Relaxed structures: Im-3m Cr(110) on P63/mmc Zn(10-10)

5 cells of Cr(110) on 5 of Zn(10-10), with [1-1-2] along [2-423]; the film is strained by +3.9% and −2.9% in the plane and −0.5% along its normal. The learned potential PET-MAD placed the film on the substrate, for up to three pairs of terminations. DFT then relaxed up to 6 Å on each side of the interface, with the rest of the substrate held and the rest of the film rigid, and the same atoms of each slab alone.

The interface (Cr60Zn60), relaxed in r2SCAN+rVV10:
120
Lattice="-5.2555 4.7273 0 -7.8833 -4.7273 0 0 0 38.4" pbc="T T F"
Zn -9.197 -1.186 7.076
Zn -6.569 -1.186 7.076
Zn -3.941 -1.186 7.076
Zn -6.569 3.541 7.076
Zn -3.941 3.541 7.076
Zn -7.885 -3.547 7.427
Zn -10.513 1.18 7.427
Zn -7.885 1.18 7.427
Zn -5.257 1.18 7.427
Zn -2.629 1.18 7.427
Zn -10.513 -1.174 9.384
Zn -7.886 -1.174 9.384
Zn -5.258 -1.174 9.384
Zn -2.63 -1.174 9.384
Zn -5.258 3.553 9.384
Zn -9.199 -3.538 9.9
Zn -6.572 -3.538 9.9
Zn -9.199 1.189 9.9
Zn -6.572 1.189 9.9
Zn -3.944 1.189 9.9
Zn -9.198 -1.183 11.608
Zn -6.57 -1.183 11.608
Zn -3.943 -1.183 11.608
Zn -6.57 3.545 11.608
Zn -3.943 3.545 11.608
Zn -7.883 -3.546 12.29
Zn -10.511 1.182 12.29
Zn -7.883 1.182 12.29
Zn -5.255 1.182 12.29
Zn -2.628 1.182 12.29
Zn -10.511 -1.182 13.807
Zn -7.883 -1.182 13.807
Zn -5.256 -1.182 13.807
Zn -2.628 -1.182 13.807
Zn -5.256 3.545 13.807
Zn -6.537 1.069 14.447
Zn -6.574 -3.583 14.502
Zn -9.226 -3.504 14.466
Zn -9.181 1.175 14.507
Zn -3.937 1.306 14.478
Zn -6.54 3.132 16.043
Zn -9.255 -1.507 16.228
Zn -6.499 -1.58 16.258
Zn -3.87 -1.754 16.422
Zn -4.008 3.331 16.363
Zn -8.016 -3.789 16.645
Zn -2.679 0.549 16.562
Zn -7.734 0.642 16.619
Zn -5.158 0.792 16.612
Zn -10.514 0.774 16.716
Zn -7.928 -1.608 18.636
Zn -10.305 -0.815 18.739
Zn -6.653 3.085 18.726
Zn -5.582 -2.448 18.782
Zn -3.725 -0.566 18.788
Zn -6.212 0.269 18.837
Zn -1.772 1.246 18.823
Zn -4.276 2.092 18.78
Zn -12.576 0.201 18.872
Zn -8.591 1.241 18.854
Cr -10.56 0.738 20.937
Cr -7.669 -3.036 20.962
Cr -10.033 -2.102 20.986
Cr -3.473 -2.074 20.975
Cr -5.836 -1.141 20.988
Cr -8.195 -0.208 20.962
Cr -1.623 -0.214 20.97
Cr -3.993 0.744 21.02
Cr -6.36 1.7 20.99
Cr -4.512 3.558 20.989
Cr -5.57 -2.572 23.025
Cr -7.933 -1.624 23.03
Cr -10.294 -0.676 23.027
Cr -3.729 -0.68 23.042
Cr -12.658 0.268 23.025
Cr -6.099 0.267 23.038
Cr -8.463 1.212 23.025
Cr -1.883 1.213 23.035
Cr -4.252 2.159 23.046
Cr -6.62 3.105 23.038
Cr -7.668 -3.043 25.107
Cr -10.033 -2.097 25.108
Cr -5.831 -1.153 25.108
Cr -8.197 -0.207 25.107
Cr -1.624 -0.206 25.109
Cr -10.56 0.739 25.105
Cr -3.99 0.739 25.112
Cr -6.357 1.685 25.11
Cr -8.722 2.629 25.108
Cr -4.515 3.577 25.109
Cr -5.567 -2.57 27.186
Cr -7.932 -1.625 27.186
Cr -10.297 -0.679 27.186
Cr -3.728 -0.679 27.186
Cr -12.662 0.266 27.186
Cr -6.093 0.266 27.186
Cr -8.458 1.212 27.186
Cr -1.889 1.212 27.186
Cr -4.254 2.157 27.186
Cr -6.619 3.103 27.186
Cr -7.67 -3.043 29.261
Cr -10.035 -2.097 29.261
Cr -5.83 -1.152 29.261
Cr -8.195 -0.206 29.261
Cr -1.626 -0.207 29.261
Cr -10.56 0.739 29.261
Cr -3.991 0.739 29.261
Cr -6.356 1.684 29.261
Cr -8.721 2.63 29.261
Cr -4.516 3.575 29.261
Cr -5.567 -2.57 31.336
Cr -7.932 -1.625 31.336
Cr -10.297 -0.679 31.336
Cr -3.728 -0.679 31.336
Cr -12.662 0.266 31.336
Cr -6.093 0.266 31.336
Cr -8.458 1.212 31.336
Cr -1.889 1.212 31.336
Cr -4.254 2.157 31.336
Cr -6.619 3.103 31.336

The slab of P63/mmc Zn(10-10) alone (Zn60), relaxed in r2SCAN+rVV10:
60
Lattice="-5.2555 4.7273 0 -7.8833 -4.7273 0 0 0 25.6" pbc="T T F"
Zn -9.197 -1.186 6.892
Zn -6.569 -1.186 6.892
Zn -3.941 -1.186 6.892
Zn -6.569 3.541 6.892
Zn -3.941 3.541 6.892
Zn -7.885 -3.547 7.242
Zn -10.513 1.18 7.242
Zn -7.885 1.18 7.242
Zn -5.257 1.18 7.242
Zn -2.629 1.18 7.242
Zn -10.513 -1.174 9.2
Zn -7.886 -1.174 9.2
Zn -5.258 -1.174 9.2
Zn -2.63 -1.174 9.2
Zn -5.258 3.553 9.2
Zn -9.199 -3.538 9.716
Zn -6.572 -3.538 9.716
Zn -9.199 1.189 9.716
Zn -6.572 1.189 9.716
Zn -3.944 1.189 9.716
Zn -9.198 -1.183 11.423
Zn -6.57 -1.183 11.423
Zn -3.943 -1.183 11.423
Zn -6.57 3.545 11.423
Zn -3.943 3.545 11.423
Zn -7.883 -3.546 12.106
Zn -10.511 1.182 12.106
Zn -7.883 1.182 12.106
Zn -5.255 1.182 12.106
Zn -2.628 1.182 12.106
Zn -10.511 -1.182 13.623
Zn -7.883 -1.182 13.623
Zn -5.256 -1.182 13.623
Zn -2.628 -1.182 13.623
Zn -5.256 3.545 13.623
Zn -9.197 -3.526 14.268
Zn -6.569 -3.527 14.268
Zn -9.197 1.203 14.268
Zn -6.57 1.198 14.269
Zn -3.942 1.203 14.268
Zn -9.193 -1.591 16.102
Zn -6.566 -1.586 16.094
Zn -3.939 -1.59 16.103
Zn -6.566 3.138 16.097
Zn -3.938 3.136 16.101
Zn -7.879 -4.026 16.429
Zn -10.508 0.7 16.428
Zn -7.881 0.702 16.43
Zn -5.252 0.703 16.43
Zn -2.625 0.7 16.428
Zn -10.515 -0.958 18.606
Zn -7.887 -0.958 18.606
Zn -5.26 -0.957 18.606
Zn -2.631 -0.958 18.605
Zn -5.26 3.769 18.604
Zn -9.2 -3.271 18.669
Zn -6.573 -3.27 18.669
Zn -9.201 1.457 18.669
Zn -6.573 1.455 18.671
Zn -3.945 1.455 18.671

The strained slab of Im-3m Cr(110) alone (Cr60), relaxed in r2SCAN+rVV10:
60
Lattice="-5.2555 4.7273 0 -7.8833 -4.7273 0 0 0 24" pbc="T T F"
Cr -7.674 -3.044 6.812
Cr -10.039 -2.099 6.812
Cr -5.835 -1.153 6.812
Cr -8.199 -0.208 6.812
Cr -1.63 -0.208 6.812
Cr -10.564 0.738 6.812
Cr -3.995 0.738 6.812
Cr -6.36 1.683 6.812
Cr -8.725 2.628 6.812
Cr -4.521 3.574 6.812
Cr -5.572 -2.572 8.887
Cr -7.937 -1.626 8.887
Cr -10.302 -0.681 8.887
Cr -3.732 -0.681 8.887
Cr -12.667 0.265 8.887
Cr -6.097 0.265 8.887
Cr -8.462 1.21 8.887
Cr -1.893 1.21 8.887
Cr -4.258 2.156 8.887
Cr -6.623 3.101 8.887
Cr -7.674 -3.044 10.962
Cr -10.039 -2.099 10.962
Cr -5.835 -1.153 10.962
Cr -8.199 -0.208 10.962
Cr -1.63 -0.208 10.962
Cr -10.564 0.738 10.962
Cr -3.995 0.738 10.962
Cr -6.36 1.683 10.962
Cr -8.725 2.628 10.962
Cr -4.521 3.574 10.962
Cr -5.572 -2.572 13.038
Cr -7.937 -1.626 13.038
Cr -10.302 -0.681 13.038
Cr -3.732 -0.681 13.038
Cr -12.667 0.265 13.038
Cr -6.097 0.265 13.038
Cr -8.462 1.21 13.038
Cr -1.893 1.21 13.038
Cr -4.258 2.156 13.038
Cr -6.623 3.101 13.038
Cr -7.674 -3.044 15.113
Cr -10.039 -2.099 15.113
Cr -5.835 -1.153 15.113
Cr -8.199 -0.208 15.113
Cr -1.63 -0.208 15.113
Cr -10.564 0.738 15.113
Cr -3.995 0.738 15.113
Cr -6.36 1.683 15.113
Cr -8.725 2.628 15.113
Cr -4.521 3.574 15.113
Cr -5.572 -2.572 17.188
Cr -7.937 -1.626 17.188
Cr -10.302 -0.681 17.188
Cr -3.732 -0.681 17.188
Cr -12.667 0.265 17.188
Cr -6.097 0.265 17.188
Cr -8.462 1.21 17.188
Cr -1.893 1.21 17.188
Cr -4.258 2.156 17.188
Cr -6.623 3.101 17.188
